Relaxed structures from a DFT study of the reaction Br* + H* → HBr(g) (recombinative desorption) at the two atoms of one dimer (Si-Br and Si-H) on otherwise H-covered Si(001)-2×1

They can include metastable forms and reference structures, such as a clean host or a free molecule. Learned potentials proposed many of the starting structures, and made any amorphous part.

A slab (BrH47Si112), relaxed in r2SCAN+rVV10 with the first 64 atoms held:
160
Lattice="15.3748 0 0 0 15.3748 0 0 0 25" pbc="T T F"
H 1.922 0.789 6
H 5.766 0.789 6
H 9.609 0.789 6
H 13.453 0.789 6
H 1.922 3.055 6
H 5.766 3.055 6
H 9.609 3.055 6
H 13.453 3.055 6
H 1.922 4.633 6
H 5.766 4.633 6
H 9.609 4.633 6
H 13.453 4.633 6
H 1.922 6.899 6
H 5.766 6.899 6
H 9.609 6.899 6
H 13.453 6.899 6
H 1.922 8.476 6
H 5.766 8.476 6
H 9.609 8.476 6
H 13.453 8.476 6
H 1.922 10.742 6
H 5.766 10.742 6
H 9.609 10.742 6
H 13.453 10.742 6
H 1.922 12.32 6
H 5.766 12.32 6
H 9.609 12.32 6
H 13.453 12.32 6
H 1.922 14.586 6
H 5.766 14.586 6
H 9.609 14.586 6
H 13.453 14.586 6
Si 1.922 1.922 6.968
Si 5.766 1.922 6.968
Si 9.609 1.922 6.968
Si 13.453 1.922 6.968
Si 1.922 5.766 6.968
Si 5.766 5.766 6.968
Si 9.609 5.766 6.968
Si 13.453 5.766 6.968
Si 1.922 9.609 6.968
Si 5.766 9.609 6.968
Si 9.609 9.609 6.968
Si 13.453 9.609 6.968
Si 1.922 13.453 6.968
Si 5.766 13.453 6.968
Si 9.609 13.453 6.968
Si 13.453 13.453 6.968
Si 0 1.922 8.327
Si 3.844 1.922 8.327
Si 7.687 1.922 8.327
Si 11.531 1.922 8.327
Si 0 5.766 8.327
Si 3.844 5.766 8.327
Si 7.687 5.766 8.327
Si 11.531 5.766 8.327
Si 0 9.609 8.327
Si 3.844 9.609 8.327
Si 7.687 9.609 8.327
Si 11.531 9.609 8.327
Si 0 13.453 8.327
Si 3.844 13.453 8.327
Si 7.687 13.453 8.327
Si 11.531 13.453 8.327
Si 3.877 0 9.684
Si 7.654 0 9.684
Si 11.564 0 9.685
Si 15.342 0 9.684
Si 3.875 3.843 9.683
Si 7.654 3.844 9.684
Si 11.565 3.844 9.684
Si 15.342 3.844 9.684
Si 3.875 7.687 9.683
Si 7.654 7.687 9.684
Si 11.566 7.687 9.683
Si 15.343 7.687 9.684
Si 3.875 11.532 9.683
Si 7.654 11.531 9.684
Si 11.564 11.531 9.684
Si 15.342 11.531 9.684
Si 1.922 0 10.958
Si 9.609 0 10.959
Si 1.922 3.844 10.959
Si 9.61 3.843 10.958
Si 1.922 7.687 10.959
Si 9.611 7.687 10.955
Si 1.922 11.531 10.959
Si 9.61 11.532 10.957
Si 5.766 0 11.127
Si 13.453 0 11.127
Si 5.763 3.842 11.124
Si 13.453 3.843 11.126
Si 5.764 7.687 11.124
Si 13.454 7.687 11.127
Si 5.763 11.533 11.124
Si 13.453 11.531 11.126
Si 1.922 1.922 12.274
Si 9.609 1.922 12.275
Si 1.923 5.766 12.275
Si 9.615 5.767 12.272
Si 1.923 9.609 12.275
Si 9.615 9.607 12.272
Si 1.922 13.453 12.274
Si 9.609 13.452 12.275
Si 5.765 1.922 12.528
Si 13.453 1.922 12.529
Si 5.758 5.764 12.523
Si 13.456 5.765 12.528
Si 5.758 9.61 12.523
Si 13.456 9.61 12.528
Si 5.765 13.453 12.528
Si 13.453 13.453 12.529
Si 0.11 1.922 13.768
Si 3.734 1.922 13.768
Si 7.796 1.924 13.769
Si 11.421 1.922 13.769
Si 0.111 5.766 13.769
Si 3.734 5.766 13.772
Si 7.791 5.753 13.754
Si 11.426 5.764 13.769
Si 0.111 9.609 13.768
Si 3.734 9.609 13.772
Si 7.791 9.621 13.754
Si 11.426 9.611 13.769
Si 0.11 13.453 13.768
Si 3.734 13.453 13.768
Si 7.796 13.451 13.769
Si 11.421 13.452 13.769
Si 8.408 7.687 14.94
Si 0.718 0 14.987
Si 3.126 0 14.988
Si 8.404 0 14.988
Si 10.813 0 14.988
Si 0.718 3.843 14.988
Si 3.127 3.843 14.99
Si 8.405 3.845 14.992
Si 10.813 3.844 14.99
Si 0.72 7.687 14.988
Si 3.129 7.688 14.993
Si 10.819 7.687 14.985
Si 0.718 11.531 14.988
Si 3.127 11.532 14.99
Si 8.405 11.53 14.992
Si 10.813 11.53 14.99
H 0.182 0 16.381
H 3.662 0.001 16.381
H 7.869 -0.001 16.381
H 11.348 0 16.382
H 0.181 3.843 16.381
H 3.663 3.843 16.383
H 11.349 3.846 16.383
H 7.864 3.852 16.382
H 0.182 7.687 16.381
H 3.662 7.688 16.387
H 11.311 7.688 16.394
H 0.181 11.531 16.381
H 3.662 11.534 16.383
H 7.863 11.523 16.381
H 11.349 11.529 16.383
Br 7.559 7.685 17.029

A slab (H46Si112), relaxed in r2SCAN+rVV10 with the first 64 atoms held:
158
Lattice="15.3748 0 0 0 15.3748 0 0 0 25" pbc="T T F"
H 1.922 0.789 6
H 5.766 0.789 6
H 9.609 0.789 6
H 13.453 0.789 6
H 1.922 3.055 6
H 5.766 3.055 6
H 9.609 3.055 6
H 13.453 3.055 6
H 1.922 4.633 6
H 5.766 4.633 6
H 9.609 4.633 6
H 13.453 4.633 6
H 1.922 6.899 6
H 5.766 6.899 6
H 9.609 6.899 6
H 13.453 6.899 6
H 1.922 8.476 6
H 5.766 8.476 6
H 9.609 8.476 6
H 13.453 8.476 6
H 1.922 10.742 6
H 5.766 10.742 6
H 9.609 10.742 6
H 13.453 10.742 6
H 1.922 12.32 6
H 5.766 12.32 6
H 9.609 12.32 6
H 13.453 12.32 6
H 1.922 14.586 6
H 5.766 14.586 6
H 9.609 14.586 6
H 13.453 14.586 6
Si 1.922 1.922 6.968
Si 5.766 1.922 6.968
Si 9.609 1.922 6.968
Si 13.453 1.922 6.968
Si 1.922 5.766 6.968
Si 5.766 5.766 6.968
Si 9.609 5.766 6.968
Si 13.453 5.766 6.968
Si 1.922 9.609 6.968
Si 5.766 9.609 6.968
Si 9.609 9.609 6.968
Si 13.453 9.609 6.968
Si 1.922 13.453 6.968
Si 5.766 13.453 6.968
Si 9.609 13.453 6.968
Si 13.453 13.453 6.968
Si 0 1.922 8.327
Si 3.844 1.922 8.327
Si 7.687 1.922 8.327
Si 11.531 1.922 8.327
Si 0 5.766 8.327
Si 3.844 5.766 8.327
Si 7.687 5.766 8.327
Si 11.531 5.766 8.327
Si 0 9.609 8.327
Si 3.844 9.609 8.327
Si 7.687 9.609 8.327
Si 11.531 9.609 8.327
Si 0 13.453 8.327
Si 3.844 13.453 8.327
Si 7.687 13.453 8.327
Si 11.531 13.453 8.327
Si 3.879 0 9.686
Si 7.656 0 9.685
Si 11.566 0 9.684
Si 15.344 0 9.682
Si 3.873 3.843 9.684
Si 7.648 3.841 9.677
Si 11.565 3.843 9.682
Si 15.337 3.845 9.687
Si 3.877 7.687 9.685
Si 7.664 7.687 9.688
Si 11.569 7.687 9.687
Si 15.341 7.687 9.686
Si 3.873 11.531 9.684
Si 7.648 11.533 9.677
Si 11.565 11.531 9.682
Si 15.337 11.53 9.687
Si 9.602 3.832 10.941
Si 9.602 11.542 10.941
Si 1.923 0 10.958
Si 9.611 0 10.959
Si 1.919 3.844 10.959
Si 1.922 7.687 10.959
Si 9.618 7.687 10.971
Si 1.919 11.53 10.959
Si 5.769 0 11.128
Si 13.457 0 11.122
Si 5.764 3.84 11.124
Si 13.449 3.85 11.134
Si 5.772 7.687 11.124
Si 13.456 7.687 11.134
Si 5.764 11.535 11.124
Si 13.449 11.525 11.134
Si 1.923 1.922 12.274
Si 9.613 1.922 12.27
Si 9.641 5.747 12.27
Si 1.921 5.766 12.275
Si 1.921 9.609 12.275
Si 9.641 9.627 12.27
Si 1.923 13.453 12.274
Si 9.613 13.452 12.27
Si 5.769 1.923 12.532
Si 13.456 1.921 12.524
Si 5.76 5.765 12.523
Si 13.443 5.77 12.545
Si 5.76 9.61 12.523
Si 13.443 9.604 12.545
Si 5.769 13.452 12.532
Si 13.456 13.454 12.524
Si 0.111 1.922 13.767
Si 3.736 1.922 13.768
Si 7.805 1.921 13.768
Si 11.427 1.923 13.762
Si 7.791 5.715 13.764
Si 0.109 5.767 13.77
Si 3.733 5.764 13.77
Si 11.415 5.809 13.802
Si 0.109 9.607 13.77
Si 3.733 9.61 13.77
Si 11.416 9.566 13.802
Si 7.791 9.66 13.764
Si 0.111 13.452 13.767
Si 3.736 13.453 13.768
Si 7.805 13.453 13.768
Si 11.428 13.451 13.762
Si 8.758 7.687 14.534
Si 0.719 0 14.986
Si 3.127 0 14.987
Si 8.415 0 14.986
Si 10.822 0 14.98
Si 0.717 3.844 14.988
Si 3.126 3.842 14.989
Si 8.446 3.824 15.003
Si 10.851 3.849 14.987
Si 0.721 7.687 14.992
Si 3.129 7.687 14.989
Si 0.718 11.53 14.988
Si 3.126 11.533 14.989
Si 10.851 11.525 14.987
Si 8.446 11.55 15.003
Si 10.961 7.687 15.19
H 0.184 -0.001 16.38
H 3.663 0 16.381
H 7.879 -0.001 16.379
H 11.359 0 16.373
H 0.184 3.841 16.382
H 3.663 3.843 16.382
H 7.891 3.844 16.388
H 11.371 3.826 16.386
H 0.19 7.687 16.386
H 3.67 7.687 16.381
H 0.184 11.533 16.382
H 3.664 11.532 16.382
H 7.892 11.53 16.388
H 11.371 11.549 16.387
